Relaxed surfaces of SmRh6As4 (P-6m2)

Miller indices refer to the conventional cell with roughly a = 7.2 Å, c = 3.9 Å. A slab's termination, or an adsorbate's site, needn't be the most stable one. Unless it was free, the lattice is the bulk crystal's, which may come from another functional.

A (20-21) slab (12 As, 18 Rh and 3 Sm atoms), relaxed in RPBE with the first 16 atoms held:
33
Lattice="7.2827 0 0 3.6414 10.0318 0 0 0 21.8257" pbc="T T F"
As 7.283 2.629 6.531
Rh 7.283 0.134 6.812
Rh 5.868 4.689 7.119
Rh 8.697 4.689 7.119
Rh 7.283 7.284 7.119
Sm 3.641 6.929 7.373
As 5.792 9.299 7.48
As 8.773 9.299 7.48
Rh 2.16 1.847 7.604
Rh 5.123 1.847 7.604
As 3.641 3.889 7.638
As 7.283 5.677 8.932
Rh 7.283 3.088 9.032
Rh 3.641 0.264 9.423
Rh 5.807 7.729 9.496
Rh 8.759 7.729 9.496
Sm 3.641 10.011 9.735
Rh 2.193 4.895 9.887
Rh 5.09 4.895 9.887
As 2.126 2.279 10.051
As 5.157 2.279 10.051
As 3.641 6.925 10.399
Rh 7.283 6.134 11.434
As 7.283 8.762 11.468
Rh 3.641 3.355 11.741
Rh 2.083 0.68 11.901
Rh 5.199 0.68 11.901
Sm 7.283 3 12.141
Rh 5.061 7.835 12.201
Rh 9.504 7.835 12.201
As 2.072 5.316 12.452
As 5.211 5.316 12.452
As 3.641 9.855 12.886

A (20-21) slab (12 As, 18 Rh and 3 Sm atoms), relaxed in RPBE with the first 17 atoms held:
33
Lattice="7.2827 0 0 3.6414 10.0318 0 0 0 21.8257" pbc="T T F"
As 3.641 9.867 6.426
As 2.083 5.32 6.881
As 5.2 5.32 6.881
Rh 5.065 7.847 7.114
Rh 9.501 7.847 7.114
Sm 7.283 3.021 7.164
Rh 2.081 0.692 7.422
Rh 5.202 0.692 7.422
Rh 3.641 3.327 7.598
Rh 7.283 6.142 7.886
As 7.283 8.773 7.853
As 3.641 7.004 8.932
As 2.082 2.272 9.285
As 5.2 2.272 9.285
Rh 2.184 4.884 9.413
Rh 5.098 4.884 9.413
Sm 0 0 9.576
Rh 3.641 0.234 9.844
Rh 5.829 7.755 9.887
Rh 8.737 7.755 9.887
Rh 7.283 3.117 10.219
As 7.283 5.689 10.435
Rh 2.156 1.835 11.695
Rh 5.127 1.835 11.695
As 3.641 3.889 11.672
As 5.794 9.307 11.867
As 8.772 9.307 11.867
Sm 3.641 6.929 11.954
Rh 5.867 4.676 12.207
Rh 8.698 4.676 12.207
Rh 7.283 7.291 12.259
Rh 7.283 0.138 12.531
As 7.283 2.628 12.756

A (20-21) slab with N added as an adsorbate (12 As, 1 N, 18 Rh and 3 Sm atoms), relaxed in RPBE with the first 17 atoms held:
34
Lattice="7.2827 0 0 3.6414 10.0318 0 0 0 21.8257" pbc="T T F"
As 3.641 9.867 6.426
As 2.083 5.32 6.881
As 5.2 5.32 6.881
Rh 5.065 7.847 7.114
Rh 9.501 7.847 7.114
Sm 7.283 3.021 7.164
Rh 2.081 0.692 7.422
Rh 5.202 0.692 7.422
Rh 3.641 3.327 7.598
Rh 7.283 6.142 7.886
As 7.283 8.773 7.853
As 3.641 7.004 8.932
As 2.082 2.272 9.285
As 5.2 2.272 9.285
Rh 2.184 4.884 9.413
Rh 5.098 4.884 9.413
Sm 0 0 9.576
Rh 3.631 0.247 9.853
Rh 8.691 7.749 9.916
Rh 5.807 7.767 9.896
Rh 7.273 3.117 10.221
As 7.302 5.677 10.378
As 3.636 3.937 11.578
Rh 2.15 1.875 11.709
Rh 5.086 1.895 11.703
As 5.759 9.405 11.834
As 8.723 9.306 11.862
Sm 3.656 7.013 12.141
Rh 8.698 4.673 12.162
Rh 5.851 4.743 12.326
Rh 7.031 7.253 12.326
Rh 7.23 0.169 12.511
As 7.268 2.644 12.746
N 5.607 6.419 13.268

A (20-21) slab with N added as an adsorbate (12 As, 1 N, 18 Rh and 3 Sm atoms), relaxed in RPBE with the first 17 atoms held:
34
Lattice="7.2827 0 0 3.6414 10.0318 0 0 0 21.8257" pbc="T T F"
As 3.641 9.867 6.426
As 2.083 5.32 6.881
As 5.2 5.32 6.881
Rh 5.065 7.847 7.114
Rh 9.501 7.847 7.114
Sm 7.283 3.021 7.164
Rh 2.081 0.692 7.422
Rh 5.202 0.692 7.422
Rh 3.641 3.327 7.598
Rh 7.283 6.142 7.886
As 7.283 8.773 7.853
As 3.641 7.004 8.932
As 2.082 2.272 9.285
As 5.2 2.272 9.285
Rh 2.184 4.884 9.413
Rh 5.098 4.884 9.413
Sm 0 0 9.576
Rh 3.641 0.233 9.862
Rh 5.842 7.739 9.9
Rh 8.724 7.739 9.9
Rh 7.283 3.115 10.254
As 7.283 5.646 10.299
Rh 2.155 1.86 11.727
Rh 5.127 1.86 11.727
As 3.641 3.913 11.743
Sm 3.641 6.934 11.914
As 5.799 9.302 11.852
As 8.766 9.302 11.852
Rh 5.939 4.713 12.339
Rh 8.626 4.713 12.339
Rh 7.283 7.192 12.291
Rh 7.283 0.04 12.546
As 7.283 2.462 12.745
N 7.283 5.676 13.416

A (20-21) slab with O added as an adsorbate (12 As, 1 O, 18 Rh and 3 Sm atoms), relaxed in RPBE with the first 17 atoms held:
34
Lattice="7.2827 0 0 3.6414 10.0318 0 0 0 21.8257" pbc="T T F"
As 3.641 9.867 6.426
As 2.083 5.32 6.881
As 5.2 5.32 6.881
Rh 5.065 7.847 7.114
Rh 9.501 7.847 7.114
Sm 7.283 3.021 7.164
Rh 2.081 0.692 7.422
Rh 5.202 0.692 7.422
Rh 3.641 3.327 7.598
Rh 7.283 6.142 7.886
As 7.283 8.773 7.853
As 3.641 7.004 8.932
As 2.082 2.272 9.285
As 5.2 2.272 9.285
Rh 2.184 4.884 9.413
Rh 5.098 4.884 9.413
Sm 0 0 9.576
Rh 3.626 0.24 9.839
Rh 8.704 7.744 9.913
Rh 5.808 7.763 9.873
Rh 7.271 3.14 10.237
As 7.301 5.695 10.405
As 3.685 3.926 11.572
Rh 2.167 1.881 11.707
Rh 5.115 1.857 11.693
As 5.809 9.409 11.811
As 8.765 9.287 11.861
Rh 8.762 4.703 12.167
Sm 3.794 6.98 12.197
Rh 5.923 4.69 12.29
Rh 7.159 7.333 12.295
Rh 7.272 0.163 12.506
As 7.306 2.649 12.744
O 5.573 6.462 13.368
